Relaxed point defects in Zr5C4 (R-3m)

Each is one defect in a periodic cell, named by the atoms that it adds and removes. Nearby atoms may have rearranged, and its site needn't be the most stable one. Unless it was free, the lattice is the bulk crystal's, which may come from another functional.

Te in place of one C atom (C35TeZr45, net moment 5.4 μB), relaxed in r2SCAN:
81
Lattice="-5.0222 -8.6987 0 10.0444 0 0 0 3.8661 13.4991" pbc="T T T"
Zr 0.003 0.001 0.003
C 0.003 -7.728 1.347
C -1.668 -4.832 1.347
C 1.675 -4.832 1.347
C 5.025 -4.824 1.336
C 3.357 -1.935 1.336
C 6.693 -1.934 1.336
C -3.345 -7.73 1.365
C 3.351 -7.73 1.365
C 0.003 -1.931 1.366
Zr -1.663 -6.76 2.622
Zr 1.67 -6.76 2.622
Zr 5.025 -6.659 2.589
Zr 0.003 -3.872 2.624
Zr 3.345 -3.868 2.635
Zr 6.706 -3.868 2.636
Zr 1.768 -1.017 2.589
Zr 5.026 -0.957 2.636
Zr 8.282 -1.017 2.589
C -3.345 -5.764 4.096
C 0.003 -5.798 4.102
C 3.352 -5.764 4.096
C -1.701 -2.914 4.095
C 1.707 -2.914 4.095
C 5.025 -2.897 4.133
C 3.38 -0.015 4.094
C 6.671 -0.015 4.094
Te 0.003 0.002 4.529
Zr -1.684 -4.822 5.254
Zr 1.69 -4.822 5.253
Zr 5.025 -4.828 5.289
Zr 3.354 -1.932 5.288
Zr 6.696 -1.932 5.289
Zr 5.026 0.954 5.256
Zr 0.002 -2.412 5.524
Zr 2.096 1.208 5.518
Zr 7.955 1.207 5.519
Zr -3.355 -5.788 8.231
Zr 0.003 -5.797 8.187
Zr 3.361 -5.788 8.231
Zr -1.683 -2.894 8.227
Zr 1.689 -2.894 8.226
Zr 5.025 -2.899 8.208
Zr 0.003 -0.001 8.196
Zr 3.353 -0.013 8.229
Zr 6.697 -0.013 8.228
C -1.666 -4.835 9.354
C 1.672 -4.835 9.354
C 5.025 -4.82 9.383
C 0.003 -1.919 9.382
C 3.363 -1.939 9.382
C 6.688 -1.939 9.382
C 1.667 0.963 9.373
C 5.025 0.975 9.352
C 8.383 0.963 9.374
Zr 0.003 -3.86 10.84
Zr -1.663 -0.964 10.842
Zr 1.67 -0.965 10.842
Zr 3.35 1.934 10.845
Zr 6.701 1.934 10.845
Zr -3.349 -3.863 10.854
Zr 3.356 -3.863 10.854
Zr 5.025 -0.97 10.851
Zr 0.003 1.931 10.85
C -1.673 -2.901 12.121
C 1.68 -2.901 12.122
C 5.025 -2.898 12.127
C 0.003 0.006 12.127
C 3.35 0.002 12.121
C 6.701 0.002 12.121
C 1.679 2.901 12.123
C 5.025 2.904 12.116
C 8.372 2.901 12.123
Zr -1.665 -4.824 13.474
Zr 1.671 -4.824 13.474
Zr -3.335 -1.929 13.475
Zr 0.003 -1.931 13.484
Zr 3.341 -1.929 13.475
Zr -1.668 0.96 13.475
Zr 1.674 0.96 13.475
Zr 5.025 0.968 13.483
